Relaxed structures from a DFT study of interstitial H in amorphous Ga2O3

They can include metastable forms and reference structures, such as a clean host or a free molecule. Learned potentials proposed many of the starting structures, and made any amorphous part.

A periodic cell (Ga72HO108, charge +1), relaxed in r2SCAN:
181
Lattice="12.9124 0 0 0 12.9124 0 0 0 12.9124" pbc="T T T"
Ga 10.27 6.541 0.017
O 4.202 6.925 0.083
O 4.757 3.112 0.176
Ga 0.254 3.34 0.769
O 0.39 8.846 0.765
Ga 7.931 2.053 0.927
O 0.84 1.624 1.021
O 11.299 3.416 0.978
O 7.374 10.323 1.025
Ga 8.244 11.973 1.05
O 6.996 0.479 1.124
O 9.223 5.193 1.106
Ga 0.844 10.531 1.302
Ga 7.423 5.158 1.374
O 11.484 6.268 1.391
Ga 0.44 6.43 1.412
Ga 3.807 9.504 1.47
Ga 11.074 0.041 1.604
O 2.69 10.924 1.569
O 9.43 1.279 1.722
O 4.461 5.068 1.709
O 9.97 11.47 1.723
O 0.063 12.222 1.705
O 1.034 4.641 1.814
Ga 3.72 12.485 1.803
O 6.964 3.395 1.868
Ga 5.013 3.288 2.031
Ga 4.713 6.961 2.049
O 5.391 8.839 2.111
O 2.954 7.998 2.172
O 4.832 1.387 2.328
Ga 10.656 4.694 2.27
O 6.74 6.519 2.374
O 5.153 11.627 2.651
Ga 0.72 0.877 2.792
Ga 6.363 0.24 2.893
Ga 6.656 10.074 2.852
O 2.574 0.349 3.014
O 11.555 0.993 3.143
O 7.759 11.786 3.137
O 0.433 7.086 3.157
O 0.9 10.021 3.236
Ga 1.702 8.368 3.441
Ga 9.426 10.889 3.437
Ga 9.64 1.77 3.494
O 9.584 3.59 3.45
H 7.24 2.533 3.553
Ga 0.787 4.357 3.65
O 11.924 4.872 3.724
O 8.499 9.327 3.655
O 1.123 2.542 3.779
O 4.198 3.364 3.791
O 7.491 1.643 3.873
O 4.617 6.547 3.947
Ga 3.798 1.51 3.978
O 9.728 6.289 3.983
Ga 11.729 6.744 4.126
Ga 6.442 6.403 4.186
O 11.065 8.492 4.356
Ga 3.729 5.021 4.504
Ga 1.456 11.267 4.482
O 5.432 0.386 4.627
O 10.859 11.245 4.554
O 0.559 12.861 4.573
O 7.162 4.788 4.739
O 1.934 5.299 4.746
O 5.987 10.159 4.687
Ga 9.029 4.745 4.768
Ga 9.17 7.937 4.759
O 3.191 10.765 4.913
Ga 11.578 0.112 4.997
O 9.794 0.799 5.022
Ga 4.854 11.576 5.003
O 2.191 8.126 5.242
O 7.27 7.594 5.292
Ga 11.684 9.822 5.441
Ga 1.204 1.786 5.498
O 2.967 1.135 5.578
Ga 6.66 1.305 5.796
O 12.286 1.747 5.826
O 12.445 6.517 5.924
O 0.458 10.477 5.858
O 4.728 5.049 6.095
Ga 6.45 9.033 6.071
Ga 1.339 6.796 6.225
Ga 3.121 9.403 6.239
O 7.783 2.764 6.3
Ga 6.282 4.018 6.289
O 9.902 4.482 6.382
O 5.297 2.373 6.532
O 9.722 7.371 6.481
O 7.612 0.017 6.744
Ga 9.388 0.444 6.777
O 4.717 8.639 6.803
O 1.809 2.908 6.872
O 4.994 11.948 6.882
Ga 11.185 5.669 7.007
O 11.012 12.447 6.982
Ga 3.528 2.059 7.199
O 7.538 10.025 7.188
O 11.653 9.393 7.279
Ga 11.776 2.499 7.366
O 2.193 5.705 7.446
Ga 8.721 3.653 7.609
O 12.301 4.235 7.635
O 7.261 4.941 7.625
O 2.489 10.465 7.634
Ga 3.977 5.332 7.731
O 1.276 8.197 7.747
Ga 0.588 9.977 7.666
Ga 6.611 11.563 7.704
O 9.975 1.983 7.756
Ga 10.443 8.174 7.922
Ga 1.231 4.216 8.059
O 3.123 0.603 8.341
O 3.823 3.627 8.422
Ga 3.748 11.616 8.386
Ga 11.872 12.655 8.6
O 12.534 1.502 8.738
O 4.975 6.448 8.728
O 10.798 6.419 8.678
Ga 4.947 8.598 8.712
Ga 6.813 6.28 8.785
O 6.78 8.187 8.843
O 5.136 10.448 8.949
O 0.109 11.264 9.043
Ga 7.912 9.687 9.198
O 9.628 8.929 9.32
O 7.611 11.618 9.262
O 9.27 3.803 9.357
Ga 1.769 7.764 9.47
Ga 9.894 1.823 9.699
O 1.379 3.518 9.71
O 10.525 12.909 9.84
O 8.136 1.377 9.878
Ga 9.766 5.497 9.916
O 1.098 6.17 9.867
O 3.533 8.252 9.981
Ga 2.532 0.702 10.104
Ga 4.242 3.546 10.199
O 8.047 6.21 10.161
O 6.036 3.884 10.3
O 3.175 11.868 10.27
Ga 0.053 2.473 10.469
O 0.771 8.932 10.595
O 3.682 1.911 10.846
Ga 7.241 2.687 10.84
Ga 0.095 10.63 10.818
Ga 7.336 12.644 10.823
O 11.118 2.529 10.911
O 0.93 0.902 11.032
O 8.326 9.881 11.108
Ga 1.531 5.042 11.207
Ga 9.951 8.975 11.222
O 3.43 4.829 11.299
O 11.171 10.509 11.311
O 6.308 1.188 11.509
Ga 10.403 12.173 11.525
O 10.411 5.196 11.592
O 6.163 8.271 11.598
O 6.042 11.39 11.597
Ga 4.293 8.121 11.668
Ga 4.205 11.392 11.696
Ga 7.369 6.864 11.775
O 11.26 7.771 11.773
O 0.443 3.721 11.941
Ga 0.142 8.007 12.078
O 8.701 12.412 12.142
Ga 6.898 9.866 12.243
Ga 4.709 1.473 12.336
O 8.525 2.88 12.287
Ga 10.32 3.496 12.307
O 0.884 11.356 12.295
O 8.858 7.657 12.477
O 3.97 9.739 12.499
O 6.56 5.461 12.647
O 1.017 6.447 12.569
Ga 0.424 0.193 12.74
O 11.438 0.277 12.692
Ga 4.619 5.076 12.745
O 3.877 12.842 12.891

A periodic cell (Ga72HO108, charge +1), relaxed in HSE06:
181
Lattice="12.9124 0 0 0 12.9124 0 0 0 12.9124" pbc="T T T"
Ga 10.265 6.544 0.012
O 4.205 6.926 0.083
O 4.762 3.108 0.175
Ga 0.243 3.34 0.761
O 0.387 8.876 0.762
Ga 7.949 2.061 0.945
O 0.811 1.625 1.016
O 11.292 3.438 0.963
O 7.376 10.321 1.024
Ga 8.244 11.964 1.05
O 7.028 0.483 1.136
O 9.215 5.207 1.111
Ga 0.852 10.544 1.304
Ga 7.416 5.165 1.367
O 11.473 6.27 1.387
Ga 0.423 6.404 1.421
Ga 3.805 9.502 1.47
Ga 11.077 0.044 1.607
O 2.698 10.928 1.567
O 9.45 1.302 1.733
O 4.469 5.065 1.699
O 9.965 11.483 1.733
O 0.064 12.225 1.702
O 1.017 4.627 1.819
Ga 3.728 12.486 1.801
O 6.971 3.403 1.869
Ga 5.023 3.29 2.026
Ga 4.713 6.96 2.047
O 5.388 8.846 2.115
O 2.963 8.003 2.184
O 4.862 1.393 2.333
Ga 10.65 4.703 2.265
O 6.729 6.513 2.375
O 5.158 11.638 2.648
Ga 0.725 0.876 2.785
Ga 6.372 0.24 2.895
Ga 6.649 10.083 2.85
O 2.587 0.393 2.98
O 11.56 0.982 3.148
O 0.425 7.089 3.149
O 7.756 11.778 3.137
O 0.921 10.018 3.236
Ga 1.7 8.358 3.439
Ga 9.424 10.889 3.438
Ga 9.653 1.78 3.502
O 9.595 3.599 3.46
H 7.248 2.524 3.555
Ga 0.779 4.353 3.655
O 11.922 4.886 3.716
O 8.502 9.333 3.659
O 1.098 2.538 3.785
O 4.19 3.366 3.775
O 7.499 1.639 3.876
O 4.615 6.53 3.941
Ga 3.812 1.515 3.966
O 9.732 6.299 3.986
Ga 11.727 6.751 4.133
Ga 6.436 6.402 4.183
O 11.071 8.495 4.365
Ga 3.721 5.014 4.499
Ga 1.448 11.248 4.495
O 5.442 0.386 4.629
O 10.849 11.245 4.564
O 0.572 12.849 4.557
O 1.931 5.291 4.737
O 5.981 10.17 4.686
O 7.167 4.799 4.75
Ga 9.03 4.761 4.765
Ga 9.166 7.945 4.755
O 3.191 10.778 4.924
Ga 11.585 0.107 4.987
O 9.809 0.81 5.026
Ga 4.856 11.585 5.014
O 7.255 7.605 5.274
O 2.177 8.132 5.251
Ga 1.215 1.769 5.487
Ga 11.67 9.824 5.454
O 2.979 1.137 5.562
Ga 6.662 1.302 5.803
O 12.308 1.706 5.845
O 12.44 6.515 5.935
O 0.445 10.476 5.864
O 4.716 5.03 6.091
Ga 6.445 9.04 6.06
Ga 3.123 9.409 6.235
O 7.776 2.764 6.305
Ga 6.28 4.018 6.288
Ga 1.328 6.816 6.254
O 9.892 4.498 6.381
O 5.3 2.37 6.534
O 9.697 7.405 6.474
O 7.618 0.02 6.749
Ga 9.393 0.444 6.772
O 4.716 8.652 6.8
O 1.818 2.881 6.869
O 5.001 11.956 6.887
Ga 11.202 5.641 7.014
O 11.004 12.44 6.992
Ga 3.536 2.045 7.194
O 7.522 10.021 7.191
O 11.656 9.384 7.283
Ga 11.78 2.471 7.368
O 2.18 5.691 7.44
Ga 8.718 3.659 7.601
O 12.31 4.207 7.609
O 7.252 4.937 7.626
O 2.487 10.467 7.629
Ga 3.967 5.324 7.723
Ga 0.585 9.977 7.669
Ga 6.613 11.562 7.705
O 9.978 1.978 7.754
O 1.28 8.202 7.766
Ga 10.438 8.169 7.912
Ga 1.238 4.188 8.037
O 3.127 0.599 8.345
O 3.814 3.625 8.424
Ga 3.747 11.616 8.383
Ga 11.863 12.646 8.605
O 12.527 1.49 8.747
O 4.971 6.448 8.699
O 10.784 6.408 8.66
Ga 4.948 8.607 8.706
Ga 6.804 6.287 8.77
O 6.771 8.189 8.85
O 5.129 10.453 8.937
O 0.1 11.255 9.046
Ga 7.912 9.682 9.194
O 9.28 3.804 9.338
O 9.624 8.917 9.314
O 7.602 11.61 9.264
Ga 1.779 7.783 9.491
Ga 9.896 1.824 9.695
O 1.354 3.54 9.703
O 10.528 0 9.848
O 8.146 1.374 9.898
Ga 9.751 5.495 9.906
O 1.117 6.196 9.893
O 3.551 8.248 9.986
Ga 2.539 0.696 10.108
O 8.033 6.205 10.147
Ga 4.24 3.543 10.199
O 6.032 3.856 10.31
O 3.192 11.873 10.274
Ga 0.053 2.477 10.47
O 0.778 8.938 10.617
O 3.683 1.91 10.844
Ga 0.09 10.627 10.823
Ga 7.338 12.632 10.826
O 11.116 2.537 10.906
Ga 7.236 2.667 10.855
O 0.94 0.917 11.034
O 8.329 9.869 11.1
Ga 1.532 5.048 11.209
Ga 9.957 8.973 11.212
O 3.428 4.818 11.306
O 11.168 10.51 11.301
O 6.304 1.169 11.507
Ga 10.4 12.17 11.525
O 10.387 5.202 11.584
O 6.168 8.27 11.61
O 6.047 11.375 11.595
Ga 4.304 8.128 11.675
Ga 4.214 11.391 11.701
Ga 7.37 6.862 11.764
O 11.261 7.779 11.783
O 0.451 3.723 11.94
Ga 0.142 8.011 12.095
O 8.701 12.389 12.141
Ga 6.913 9.862 12.242
Ga 4.71 1.475 12.331
O 8.523 2.878 12.295
Ga 10.313 3.503 12.296
O 0.876 11.373 12.287
O 8.859 7.651 12.459
O 3.97 9.741 12.502
O 6.557 5.469 12.643
O 1.005 6.45 12.589
Ga 0.414 0.199 12.732
O 11.432 0.267 12.695
Ga 4.62 5.076 12.744
O 3.897 12.841 12.893

A periodic cell (Ga72HO108, charge -1), relaxed in r2SCAN:
181
Lattice="12.9124 0 0 0 12.9124 0 0 0 12.9124" pbc="T T T"
Ga 10.284 6.522 0.035
O 5.005 3.067 0.061
O 4.207 6.843 0.085
Ga 0.279 3.347 0.678
O 0.331 8.934 0.827
O 0.948 1.683 0.95
Ga 7.992 2.047 0.941
O 11.331 3.396 0.964
O 7.089 0.467 1.125
O 9.268 5.177 1.14
O 7.504 10.255 1.095
Ga 8.283 11.94 1.077
Ga 0.91 10.592 1.299
Ga 7.467 5.143 1.439
O 11.487 6.282 1.423
Ga 3.824 9.471 1.366
Ga 0.424 6.468 1.452
O 2.753 10.91 1.511
Ga 11.033 0.217 1.642
O 4.602 4.998 1.646
O 0.182 12.265 1.63
Ga 3.808 12.478 1.648
O 1.03 4.665 1.735
O 10.028 11.562 1.759
O 9.464 1.383 1.884
Ga 5.134 3.21 1.941
O 7.059 3.374 1.867
Ga 4.765 6.91 1.973
O 2.937 7.99 2.111
O 5.397 8.82 2.059
O 4.861 1.315 2.252
Ga 10.658 4.614 2.282
O 6.799 6.529 2.417
O 5.261 11.594 2.441
Ga 0.817 0.865 2.724
Ga 6.584 10.146 2.838
Ga 6.373 0.214 2.892
O 2.632 0.27 2.951
O 11.817 1.023 3.079
O 0.444 7.119 3.191
O 0.951 10.077 3.231
O 7.788 11.771 3.15
Ga 1.739 8.425 3.408
O 9.556 3.641 3.539
Ga 0.763 4.273 3.541
Ga 9.456 10.914 3.451
Ga 9.095 1.879 3.636
O 1.225 2.522 3.731
O 4.222 3.269 3.66
O 11.938 4.863 3.688
O 8.538 9.362 3.729
Ga 3.82 1.427 3.918
O 7.313 1.537 3.93
O 4.603 6.53 3.883
O 9.738 6.336 4.028
Ga 11.691 6.761 4.101
Ga 6.425 6.44 4.208
Ga 3.794 4.923 4.302
O 11.086 8.523 4.374
Ga 1.496 11.285 4.517
O 10.902 11.301 4.549
O 5.32 0.262 4.64
O 1.976 5.224 4.572
O 0.643 12.885 4.644
O 5.973 10.214 4.708
Ga 11.638 0.226 4.833
Ga 9.01 4.813 4.828
Ga 9.169 7.986 4.802
O 9.857 0.868 4.943
O 7.161 4.886 4.869
O 3.18 10.692 4.972
O 2.192 8.067 5.204
Ga 4.786 11.528 5.234
O 7.229 7.643 5.311
Ga 1.239 1.8 5.478
Ga 11.688 9.857 5.453
O 2.997 1.18 5.557
Ga 6.663 1.307 5.681
O 12.31 1.831 5.773
Ga 1.377 6.539 5.841
O 0.483 10.412 5.842
O 4.647 4.878 5.95
O 12.442 6.473 5.876
Ga 6.366 9.047 6.084
O 7.832 2.769 6.251
Ga 6.262 3.98 6.322
Ga 2.912 9.354 6.396
O 9.852 4.56 6.458
O 9.739 7.414 6.502
O 5.34 2.315 6.553
O 7.697 0.036 6.657
Ga 9.473 0.496 6.689
O 1.822 2.986 6.822
O 4.65 8.915 6.891
Ga 11.184 5.709 7.043
O 11.048 12.466 6.958
O 5.078 11.874 7.089
Ga 3.544 2.128 7.172
Ga 11.79 2.539 7.329
O 2.105 5.754 7.332
O 11.657 9.413 7.312
O 7.473 9.942 7.265
Ga 3.904 5.391 7.526
Ga 8.662 3.652 7.643
O 2.402 10.746 7.555
Ga 6.824 11.638 7.623
O 10.005 1.989 7.721
O 12.302 4.268 7.676
Ga 0.578 10.058 7.693
O 1.494 8.401 7.777
O 7.054 4.714 7.862
Ga 10.415 8.218 7.96
Ga 1.235 4.255 8.08
O 4.982 6.641 8.174
O 3.118 0.709 8.31
O 3.858 3.752 8.379
Ga 3.685 11.685 8.468
Ga 11.888 12.691 8.569
O 12.543 1.536 8.7
O 10.8 6.465 8.71
Ga 4.872 8.595 8.767
O 0.091 11.302 9.049
Ga 6.382 5.921 9.174
O 6.616 8.194 9.176
O 9.383 3.797 9.318
Ga 7.801 9.592 9.313
O 7.506 11.52 9.303
O 9.571 8.926 9.36
O 4.71 10.377 9.437
Ga 1.756 7.736 9.464
O 1.513 3.387 9.648
Ga 9.957 1.794 9.66
O 8.243 1.242 9.849
O 1.141 6.076 9.791
Ga 9.707 5.513 9.902
O 10.605 12.89 9.866
O 3.532 7.953 10.019
Ga 2.548 0.901 10.075
Ga 3.82 3.844 10.221
O 7.982 6.168 10.162
H 6.664 3.747 10.345
O 3.054 12.047 10.272
Ga 0.065 2.516 10.428
O 5.173 5.185 10.505
O 0.758 8.927 10.587
O 3.83 2.047 10.706
Ga 7.381 2.539 10.841
Ga 0.11 10.655 10.79
O 11.148 2.515 10.874
Ga 7.38 12.538 10.873
O 0.957 1.002 11.053
O 8.333 9.894 11.183
Ga 9.946 8.985 11.254
O 11.195 10.503 11.334
O 6.364 1.094 11.433
Ga 1.384 5.224 11.373
Ga 4.278 11.211 11.355
O 10.377 5.204 11.584
Ga 10.468 12.189 11.565
O 3.045 4.58 11.745
Ga 4.334 8.03 11.668
O 6.093 11.342 11.709
Ga 7.413 6.841 11.804
O 11.262 7.777 11.777
O 6.188 8.224 11.823
O 0.239 3.853 11.853
Ga 0.091 8.156 12.136
Ga 4.748 1.445 12.212
O 0.89 11.378 12.243
O 8.763 12.38 12.171
O 8.662 2.739 12.288
Ga 10.381 3.489 12.27
O 3.911 9.678 12.384
Ga 6.929 9.817 12.352
O 8.896 7.656 12.492
Ga 4.744 5.037 12.592
O 0.961 6.591 12.604
Ga 0.463 0.214 12.731
O 11.458 0.344 12.727
O 6.693 5.439 12.711
O 3.912 12.82 12.739

A periodic cell (Ga72HO108, charge -1), relaxed in HSE06:
181
Lattice="12.9124 0 0 0 12.9124 0 0 0 12.9124" pbc="T T T"
Ga 10.269 6.532 0.023
O 4.99 3.055 0.059
O 4.203 6.835 0.069
Ga 0.262 3.359 0.67
O 0.317 8.976 0.841
O 0.918 1.697 0.941
Ga 8.01 2.058 0.965
O 11.318 3.432 0.953
O 7.116 0.475 1.125
O 9.25 5.209 1.14
O 7.498 10.262 1.084
Ga 8.284 11.937 1.071
Ga 0.921 10.613 1.313
Ga 7.446 5.157 1.406
O 11.464 6.292 1.417
Ga 3.823 9.475 1.37
Ga 0.392 6.455 1.475
O 2.761 10.917 1.518
Ga 11.026 0.228 1.644
O 4.607 4.994 1.618
O 0.19 12.277 1.629
Ga 3.815 12.484 1.636
O 1.008 4.662 1.743
O 7.057 3.391 1.849
O 10.022 11.577 1.766
O 9.478 1.404 1.904
Ga 5.135 3.214 1.931
Ga 4.761 6.9 1.957
O 2.944 7.998 2.118
O 5.393 8.822 2.056
O 4.888 1.325 2.256
Ga 10.639 4.641 2.278
O 6.778 6.522 2.409
O 5.265 11.603 2.431
Ga 0.824 0.87 2.712
Ga 6.575 10.15 2.828
Ga 6.382 0.211 2.881
O 2.647 0.32 2.911
O 11.826 1.014 3.077
O 7.782 11.759 3.146
O 0.436 7.124 3.199
O 0.973 10.076 3.241
Ga 1.741 8.419 3.411
Ga 9.452 10.914 3.449
O 9.552 3.658 3.543
Ga 0.751 4.274 3.548
Ga 9.105 1.894 3.654
O 1.202 2.525 3.736
O 4.214 3.277 3.651
O 11.933 4.88 3.679
O 8.549 9.363 3.723
Ga 3.838 1.431 3.906
O 7.327 1.524 3.917
O 4.597 6.507 3.868
O 9.742 6.345 4.035
Ga 11.689 6.768 4.125
Ga 6.416 6.444 4.199
Ga 3.786 4.917 4.32
O 11.091 8.526 4.392
Ga 1.492 11.263 4.544
O 5.33 0.255 4.632
O 1.967 5.22 4.582
O 10.891 11.305 4.559
O 0.659 12.874 4.621
O 5.956 10.201 4.697
Ga 11.649 0.219 4.815
Ga 9.009 4.827 4.831
Ga 9.164 7.992 4.8
O 9.876 0.876 4.947
O 7.163 4.906 4.882
O 3.181 10.69 4.99
O 2.183 8.068 5.218
Ga 4.79 11.526 5.227
O 7.219 7.655 5.288
O 3.01 1.176 5.542
Ga 1.251 1.774 5.46
Ga 11.671 9.864 5.472
Ga 6.674 1.299 5.662
O 12.33 1.785 5.791
Ga 1.379 6.536 5.854
O 12.444 6.461 5.893
O 0.462 10.421 5.856
O 4.651 4.887 5.961
Ga 6.375 9.055 6.084
O 7.846 2.761 6.207
Ga 6.263 3.961 6.298
Ga 2.933 9.341 6.411
O 5.344 2.305 6.527
O 9.846 4.567 6.46
O 9.725 7.432 6.497
O 7.704 0.05 6.655
Ga 9.483 0.483 6.683
O 1.828 2.95 6.812
O 4.662 8.871 6.91
O 11.037 12.45 6.981
Ga 11.193 5.686 7.057
O 5.081 11.859 7.08
Ga 3.555 2.107 7.167
O 7.496 9.976 7.219
Ga 11.803 2.517 7.327
O 2.12 5.741 7.335
O 11.66 9.398 7.317
Ga 3.925 5.393 7.547
O 2.404 10.738 7.546
Ga 8.675 3.608 7.62
Ga 6.829 11.646 7.605
O 10.014 1.98 7.715
O 12.32 4.246 7.66
Ga 0.579 10.048 7.695
O 1.507 8.406 7.802
O 7.036 4.596 7.876
Ga 1.258 4.223 8.042
Ga 10.404 8.214 7.955
O 5.044 6.588 8.249
O 3.131 0.695 8.317
O 3.84 3.739 8.373
Ga 3.68 11.678 8.46
Ga 11.888 12.684 8.578
O 12.541 1.534 8.711
O 10.768 6.453 8.702
Ga 4.922 8.604 8.792
O 0.093 11.296 9.047
Ga 6.332 5.683 9.228
O 6.651 8.305 9.201
O 9.388 3.791 9.294
Ga 7.837 9.65 9.314
O 7.518 11.553 9.283
O 9.591 8.945 9.359
O 4.696 10.398 9.438
Ga 1.778 7.767 9.494
O 1.523 3.408 9.639
Ga 9.976 1.795 9.659
O 1.162 6.119 9.833
O 8.266 1.25 9.863
Ga 9.663 5.505 9.884
O 10.622 12.901 9.88
O 3.564 7.965 10.022
Ga 2.533 0.854 10.082
O 7.919 6.137 10.129
Ga 3.678 3.794 10.225
O 3.026 12.015 10.272
Ga 0.075 2.535 10.431
H 6.726 3.759 10.379
O 5.105 5.056 10.531
O 0.777 8.944 10.622
O 3.783 2.016 10.719
Ga 0.124 10.668 10.794
Ga 7.408 2.529 10.864
O 11.155 2.535 10.866
Ga 7.385 12.544 10.868
O 0.947 1.016 11.052
Ga 9.964 8.998 11.244
O 8.368 9.93 11.187
O 11.21 10.516 11.33
Ga 4.286 11.198 11.331
O 6.355 1.099 11.403
Ga 1.364 5.271 11.412
O 10.336 5.217 11.567
Ga 10.466 12.189 11.569
Ga 4.34 8.047 11.681
O 6.101 11.341 11.684
O 0.227 3.877 11.847
O 2.992 4.562 11.776
Ga 7.397 6.857 11.767
O 11.267 7.796 11.799
O 6.188 8.242 11.836
Ga 4.749 1.442 12.2
Ga 0.088 8.184 12.166
O 0.887 11.404 12.243
O 8.764 12.389 12.169
O 8.675 2.739 12.307
Ga 10.382 3.506 12.257
Ga 6.95 9.829 12.333
O 8.893 7.654 12.432
O 3.912 9.688 12.39
Ga 4.721 5.013 12.57
O 0.944 6.619 12.645
Ga 0.447 0.225 12.731
O 11.448 0.343 12.735
O 6.679 5.46 12.681
O 3.936 12.814 12.733

A periodic cell (Ga72HO108, charge +1), relaxed in r2SCAN:
181
Lattice="12.9124 0 0 0 12.9124 0 0 0 12.9124" pbc="T T T"
Ga 10.238 6.558 0.03
O 4.638 3.177 0.229
O 4.188 6.966 0.16
Ga 8.111 1.444 0.292
Ga 0.303 3.308 0.717
O 0.394 8.837 0.767
O 11.342 3.4 0.944
O 0.927 1.615 0.984
O 7.401 10.142 0.977
O 9.211 5.198 1.104
Ga 8.222 11.749 1.129
O 7.003 0.256 1.154
Ga 0.894 10.524 1.261
O 2.703 10.986 1.328
Ga 7.421 5.181 1.4
O 11.463 6.264 1.399
Ga 0.416 6.419 1.379
Ga 11.067 0.068 1.591
O 0.097 12.204 1.616
O 9.431 1.227 1.655
Ga 4.092 9.825 1.708
O 9.998 11.435 1.73
Ga 3.664 12.579 1.719
O 1.043 4.634 1.761
O 4.346 5.111 1.793
O 6.815 3.459 1.949
Ga 4.879 3.289 2.063
Ga 4.659 7.041 2.1
Ga 10.639 4.625 2.239
O 3.087 8.254 2.22
O 4.776 1.33 2.305
O 5.525 8.794 2.262
O 6.743 6.52 2.404
O 5.035 11.502 2.44
Ga 0.722 0.843 2.761
H 7.15 3.124 2.806
Ga 6.308 0.143 2.878
Ga 6.829 9.886 2.99
O 2.539 0.254 3.054
O 11.71 0.965 3.064
O 0.474 7.101 3.119
O 7.749 11.633 3.142
O 0.963 10.094 3.21
Ga 9.157 1.761 3.416
O 9.496 3.571 3.402
Ga 1.731 8.43 3.4
Ga 9.504 10.844 3.461
Ga 0.765 4.28 3.574
O 11.92 4.845 3.666
O 8.577 9.263 3.666
O 7.323 1.556 3.8
O 1.179 2.507 3.754
O 4.151 3.292 3.805
Ga 3.78 1.412 4.001
O 9.742 6.273 4.016
O 4.607 6.57 3.986
Ga 11.733 6.736 4.064
Ga 6.439 6.433 4.207
Ga 3.766 4.991 4.439
O 11.08 8.486 4.377
Ga 1.494 11.289 4.523
O 5.342 0.224 4.591
O 1.946 5.232 4.645
O 10.895 11.249 4.572
O 7.156 4.811 4.737
O 0.577 12.869 4.656
Ga 9.022 4.712 4.763
Ga 9.194 7.893 4.825
O 6.015 10.142 4.775
Ga 11.587 0.203 4.871
O 9.799 0.849 4.872
O 3.18 10.668 4.994
O 2.167 8.073 5.198
Ga 4.812 11.473 5.19
O 7.269 7.614 5.335
Ga 1.202 1.776 5.498
Ga 11.711 9.809 5.469
O 2.96 1.108 5.612
Ga 6.674 1.33 5.598
O 12.265 1.837 5.764
O 12.458 6.477 5.859
Ga 1.385 6.583 5.935
O 0.49 10.423 5.864
O 4.721 5.026 6.058
O 7.827 2.772 6.229
Ga 6.278 3.992 6.249
Ga 6.384 8.989 6.194
O 5.317 2.341 6.435
O 9.898 4.509 6.39
Ga 2.949 9.3 6.403
O 9.78 7.356 6.531
O 7.667 0.079 6.6
Ga 9.424 0.574 6.646
O 1.808 2.922 6.87
O 4.637 8.636 6.898
O 10.992 12.531 6.927
Ga 11.169 5.728 6.991
O 5.078 11.887 7.017
Ga 3.544 2.06 7.198
O 7.549 10.021 7.215
Ga 11.805 2.55 7.334
O 11.668 9.387 7.322
O 2.179 5.722 7.356
Ga 8.701 3.672 7.586
O 7.22 4.918 7.613
O 2.472 10.642 7.642
Ga 6.807 11.677 7.589
O 9.983 2.055 7.734
O 12.297 4.283 7.654
Ga 3.957 5.351 7.673
O 1.473 8.343 7.744
Ga 0.604 10.044 7.706
Ga 10.439 8.199 7.992
Ga 1.23 4.259 8.06
O 3.212 0.629 8.37
O 3.876 3.648 8.384
Ga 3.821 11.567 8.493
Ga 11.834 12.695 8.548
O 12.547 1.515 8.692
O 10.788 6.417 8.706
O 6.756 8.133 8.744
Ga 6.758 6.224 8.812
O 4.912 6.424 8.761
Ga 4.895 8.527 8.813
O 0.031 11.299 9.04
Ga 7.816 9.676 9.202
O 5.068 10.324 9.196
O 7.619 11.657 9.225
O 9.123 3.798 9.405
O 9.547 8.917 9.361
Ga 1.748 7.776 9.471
Ga 9.878 1.838 9.658
O 1.448 3.505 9.686
O 10.497 0.03 9.819
O 8.084 1.401 9.821
O 1.117 6.132 9.766
Ga 9.73 5.508 9.921
Ga 2.625 0.765 10.118
O 3.467 8.212 10.122
Ga 4.277 3.63 10.169
O 8.009 6.196 10.178
O 6.072 3.994 10.253
O 3.194 11.91 10.319
Ga 0.094 2.467 10.412
O 0.648 8.909 10.546
Ga 7.372 2.884 10.742
O 3.918 1.918 10.762
O 11.15 2.569 10.807
Ga 12.906 10.619 10.784
Ga 7.377 12.714 10.755
O 1.015 0.956 11.035
O 8.22 9.947 11.113
Ga 1.522 5.06 11.168
O 3.423 4.853 11.312
Ga 9.835 8.997 11.264
O 11.072 10.539 11.316
O 6.135 8.229 11.496
Ga 10.424 12.24 11.521
O 10.428 5.233 11.579
O 6.11 11.596 11.59
Ga 4.267 11.476 11.711
O 6.577 1.425 11.787
Ga 7.317 6.843 11.792
O 11.194 7.833 11.823
Ga 4.276 8.189 11.776
O 0.416 3.741 11.891
Ga 0.084 8.032 12.082
O 8.666 2.896 12.196
Ga 6.721 9.896 12.209
O 0.838 11.342 12.206
O 8.724 12.627 12.188
Ga 4.818 1.572 12.345
Ga 10.434 3.522 12.252
O 0.973 6.457 12.52
O 8.808 7.649 12.469
O 4.437 9.855 12.624
Ga 0.457 0.177 12.715
O 11.459 0.338 12.672
O 6.517 5.441 12.693
O 3.908 0.058 12.828
Ga 4.546 5.121 12.821
